Relaxed structures from a DFT study of the aqueous oxidation of the Ge-Si bond of GeH2-Si on an edge of a ten-atom cage cut from silicon and capped with H, as on a (100) face, with Si elsewhere (a cluster model of SiGe) by HO2⁻; 3 further explicit waters, multistep oxidation

They can include metastable forms and fragments. Learned potentials proposed many of the starting structures.

The reactants' complex (1 Ge, 23 H, 5 O and 9 Si atoms, charge -1, singlet), relaxed in B3LYP-D4 in a continuum of water:
38
pbc="F F F"
Si 2.569 -2.34 1.225
Si 0.386 -1.517 1.507
Si -0.651 -1.655 -0.593
Si 0.412 -0.227 -2.12
Si 2.601 -1.035 -2.385
Si 3.722 -0.998 -0.32
Si 3.823 1.199 0.505
Si 1.652 2.042 0.808
Si 0.578 0.657 2.368
Ge 0.618 2.032 -1.352
O -2.373 1.103 0.317
O -2.624 2.48 0.748
O -3.754 0.793 -1.821
O -5.299 -0.978 -0.267
O -3.688 -0.374 1.967
H 2.526 -3.746 0.734
H 3.296 -2.336 2.526
H -0.341 -2.382 2.482
H -2.115 -1.437 -0.522
H -0.439 -3.05 -1.084
H -0.296 -0.261 -3.433
H 2.577 -2.432 -2.906
H 3.345 -0.199 -3.368
H 5.108 -1.522 -0.501
H 4.575 2.059 -0.451
H 4.564 1.205 1.798
H 1.732 3.437 1.331
H -0.727 1.211 2.807
H 1.455 0.581 3.573
H -0.724 2.793 -1.368
H 1.564 2.78 -2.325
H -1.898 2.968 0.323
H -3.166 0.936 -0.988
H -3.178 0.354 -2.463
H -4.791 -0.858 0.567
H -4.816 -0.406 -0.905
H -3.123 0.218 1.35
H -3.102 -1.096 2.237

The products' complex (1 Ge, 23 H, 5 O and 9 Si atoms, charge -1, singlet), relaxed in B3LYP-D4 in a continuum of water:
38
pbc="F F F"
Si -3.775 -0.269 1.018
Si -2.184 1.144 2.004
Si -0.461 -0.126 2.975
Si 0.245 -2.069 1.848
Si -1.341 -3.051 0.42
Si -2.741 -1.522 -0.674
Si -1.712 -0.118 -2.253
Si -0.354 1.637 -1.431
Si -1.499 2.668 0.356
Ge 2.265 -1.83 0.581
O 1.137 1.17 -1.021
O 1.851 -1.324 -1.119
O 3.185 2.018 -2.476
O 4.014 -0.666 -2.717
O 2.35 2.216 1.098
H -4.883 0.557 0.459
H -4.367 -1.19 2.029
H -2.827 1.892 3.127
H 0.728 0.735 3.238
H -0.96 -0.575 4.308
H 0.568 -3.066 2.913
H -2.22 -3.942 1.232
H -0.623 -3.915 -0.558
H -3.783 -2.329 -1.379
H -2.841 0.498 -3.016
H -0.959 -0.966 -3.224
H -0.341 2.643 -2.548
H -2.747 3.314 -0.152
H -0.679 3.744 0.984
H 2.958 -3.196 0.391
H 3.271 -0.805 1.151
H 1.535 -0.363 -1.105
H 3.733 2.551 -1.881
H 2.398 1.736 -1.919
H 3.283 -1.015 -2.153
H 3.85 0.303 -2.696
H 1.871 1.802 0.323
H 2.059 1.707 1.868

An intermediate (1 Ge, 23 H, 5 O and 9 Si atoms, charge -1, singlet), relaxed in B3LYP-D4 in a continuum of water:
38
pbc="F F F"
Si -2.264 0.384 0.788
Si -1.46 -1.677 0.014
Si -2.351 -2.082 -2.119
Si -1.563 -0.423 -3.573
Si -2.541 1.571 -2.835
Si -1.668 2.079 -0.716
Si 0.669 2.34 -0.752
Si 1.884 0.342 -0.547
Si 0.892 -1.711 -0.015
Ge 0.816 -0.196 -3.158
O 2.587 0.821 1.036
O 3.662 -0.084 1.423
O 0.246 -0.908 4.06
O 2.891 -1.475 3.609
O 0.988 1.535 3.146
H -3.75 0.324 0.905
H -1.73 0.685 2.145
H -1.92 -2.746 0.953
H -1.91 -3.436 -2.567
H -3.841 -2.126 -2.033
H -2.057 -0.72 -4.956
H -2.221 2.698 -3.762
H -4.03 1.504 -2.744
H -2.252 3.369 -0.236
H 0.992 3.309 0.342
H 1.067 3.016 -2.019
H 3.16 0.248 -1.305
H 1.313 -2.201 1.332
H 1.33 -2.761 -0.98
H 1.21 0.848 -4.285
H 1.369 -1.519 -3.836
H 3.297 -0.556 2.222
H 1.928 -1.351 3.804
H -0.326 -1.346 3.412
H 3.35 -1.134 4.392
H 0.277 2.073 2.767
H 1.569 1.297 2.381
H 0.388 0.007 3.706

The products' complex (1 Ge, 23 H, 5 O and 9 Si atoms, charge -1, singlet), relaxed in B3LYP-D4 in a continuum of water:
38
pbc="F F F"
Si -3.777 -0.245 1.025
Si -2.179 1.168 2.001
Si -0.495 -0.127 3.006
Si 0.245 -2.042 1.855
Si -1.338 -3.034 0.43
Si -2.75 -1.514 -0.66
Si -1.734 -0.121 -2.258
Si -0.378 1.646 -1.457
Si -1.501 2.68 0.34
Ge 2.262 -1.796 0.586
O 1.121 1.19 -1.062
O 1.857 -1.298 -1.117
O 3.178 2.048 -2.483
O 4.046 -0.627 -2.675
O 2.248 2.102 1.16
H -4.884 0.578 0.46
H -4.37 -1.158 2.044
H -2.826 1.928 3.114
H 0.679 0.713 3.371
H -1.078 -0.629 4.285
H 0.581 -3.045 2.911
H -2.208 -3.931 1.244
H -0.618 -3.893 -0.551
H -3.796 -2.327 -1.353
H -2.868 0.482 -3.023
H -0.98 -0.976 -3.222
H -0.383 2.647 -2.578
H -2.754 3.328 -0.154
H -0.67 3.758 0.953
H 2.957 -3.162 0.403
H 3.27 -0.771 1.155
H 1.531 -0.341 -1.116
H 3.709 2.592 -1.883
H 2.383 1.762 -1.938
H 3.307 -0.98 -2.125
H 3.868 0.34 -2.669
H 1.813 1.743 0.334
H 2.53 1.312 1.645

A reactant or product on its own (1 Ge, 16 H, 1 O and 9 Si atoms, singlet), relaxed in B3LYP-D4 in a continuum of water:
27
pbc="F F F"
O 0.24 -0.437 2.569
Ge 1.901 -1.042 2.114
Si 2.457 -0.081 -0.011
Si 1.63 2.115 -0.149
Si -0.685 2.258 -0.53
Si -1.941 1.648 1.355
Si -1.316 -0.51 2.043
Si -1.686 -2.021 0.267
Si -0.716 -1.371 -1.772
Si -1.314 0.839 -2.29
Si 1.627 -1.459 -1.716
H 2.779 -0.555 3.28
H 1.798 -2.582 2.107
H 3.947 -0.042 -0.078
H 2.326 2.782 -1.285
H 1.99 2.85 1.095
H -0.987 3.672 -0.9
H -1.722 2.627 2.458
H -3.387 1.679 0.992
H -2.178 -0.953 3.178
H -1.231 -3.395 0.623
H -3.164 -2.071 0.07
H -1.2 -2.286 -2.847
H -0.641 1.248 -3.555
H -2.785 0.941 -2.501
H 2.099 -2.853 -1.487
H 2.158 -1.001 -3.03
